Relaxed crystal structures

MgAg6In2 (P42/mnm), relaxed in r2SCAN:
{"group": "P4_2/mnm", "cell": {"a": 8.741, "c": 4.343}, "sites": [["Mg", "2a", 0, 0, 0], ["Ag", "4f", 0.3433, 0.3433, 0], ["Ag", "8i", 0.0088, 0.3338, 0], ["In", "4g", 0.3201, 0.6799, 0]]}

Li6MgPb2 (P-3m1), relaxed in r2SCAN:
{"group": "P-3m1", "cell": {"a": 4.766, "c": 8.576}, "sites": [["Li", "2c", 0, 0, 0.3258], ["Li", "2d", "1/3", "2/3", 0.1096], ["Li", "2d", "1/3", "2/3", 0.4295], ["Mg", "1a", 0, 0, 0], ["Pb", "2d", "1/3", "2/3", 0.7665]]}

Ba2MgSn6 (P-3m1), relaxed in r2SCAN:
{"group": "P-3m1", "cell": {"a": 7.053, "c": 6.363}, "sites": [["Ba", "2d", "1/3", "2/3", 0.1586], ["Mg", "1a", 0, 0, 0], ["Sn", "6i", 0.1805, 0.8195, 0.6613]]}

Li6MgAl2 (R-3m), relaxed in r2SCAN:
{"group": "R-3m", "cell": {"a": 8.028, "c": 8.339}, "sites": [["Li", "18f", 0.3288, 0, 0], ["Mg", "3b", 0, 0, 0.5], ["Al", "6c", 0, 0, 0.1611]]}

Li6MgSn2 (Pnnm), relaxed in r2SCAN:
{"group": "Pnnm", "cell": {"a": 8.278, "b": 8.378, "c": 4.638}, "sites": [["Li", "4g", 0.0153, 0.3269, 0], ["Li", "4g", 0.3149, 0.6129, 0], ["Li", "4g", 0.3391, 0.9291, 0], ["Mg", "2a", 0, 0, 0], ["Sn", "4g", 0.3475, 0.2732, 0]]}

Ba2MgCd6 (P-3m1), relaxed in r2SCAN:
{"group": "P-3m1", "cell": {"a": 6.637, "c": 6.778}, "sites": [["Ba", "2d", "1/3", "2/3", 0.1484], ["Mg", "1a", 0, 0, 0], ["Cd", "6i", 0.176, 0.824, 0.6593]]}

Li6Sr2Mg (P-3m1), relaxed in r2SCAN:
{"group": "P-3m1", "cell": {"a": 6.55, "c": 6.997}, "sites": [["Li", "6i", 0.1733, 0.8267, 0.3454], ["Sr", "2d", "1/3", "2/3", 0.8687], ["Mg", "1a", 0, 0, 0]]}

Na6Ba2Mg (C2/m), relaxed in r2SCAN:
{"group": "C2/m", "cell": {"a": 12.685, "b": 7.203, "c": 8.237, "beta": 91.64}, "sites": [["Na", "4i", 0.1784, 0, 0.3421], ["Na", "8j", 0.0797, 0.255, 0.6712], ["Ba", "4i", 0.332, 0, 0.8904], ["Mg", "2a", 0, 0, 0]]}

Y6MgRh2 (Immm), relaxed in r2SCAN:
{"group": "Immm", "cell": {"a": 9.454, "b": 9.676, "c": 10.439}, "sites": [["Y", "8l", 0, 0.2002, 0.2359], ["Y", "8m", 0.3098, 0, 0.3245], ["Y", "8n", 0.287, 0.1809, 0], ["Mg", "2a", 0, 0, 0], ["Mg", "2c", 0.5, 0.5, 0], ["Rh", "4g", 0, 0.3279, 0], ["Rh", "4j", 0.5, 0, 0.1287]]}

Li6MgIn2 (Pnnm), relaxed in r2SCAN:
{"group": "Pnnm", "cell": {"a": 8.399, "b": 8.575, "c": 4.613}, "sites": [["Li", "4g", 0.0116, 0.3324, 0], ["Li", "4g", 0.317, 0.6178, 0], ["Li", "4g", 0.339, 0.9397, 0], ["Mg", "2a", 0, 0, 0], ["In", "4g", 0.3458, 0.2805, 0]]}

Li6MgAl2 (Pnnm), relaxed in r2SCAN:
{"group": "Pnnm", "cell": {"a": 8.256, "b": 8.378, "c": 4.49}, "sites": [["Li", "4g", 0.0143, 0.3324, 0], ["Li", "4g", 0.3138, 0.6234, 0], ["Li", "4g", 0.3389, 0.944, 0], ["Mg", "2a", 0, 0, 0], ["Al", "4g", 0.3489, 0.2863, 0]]}
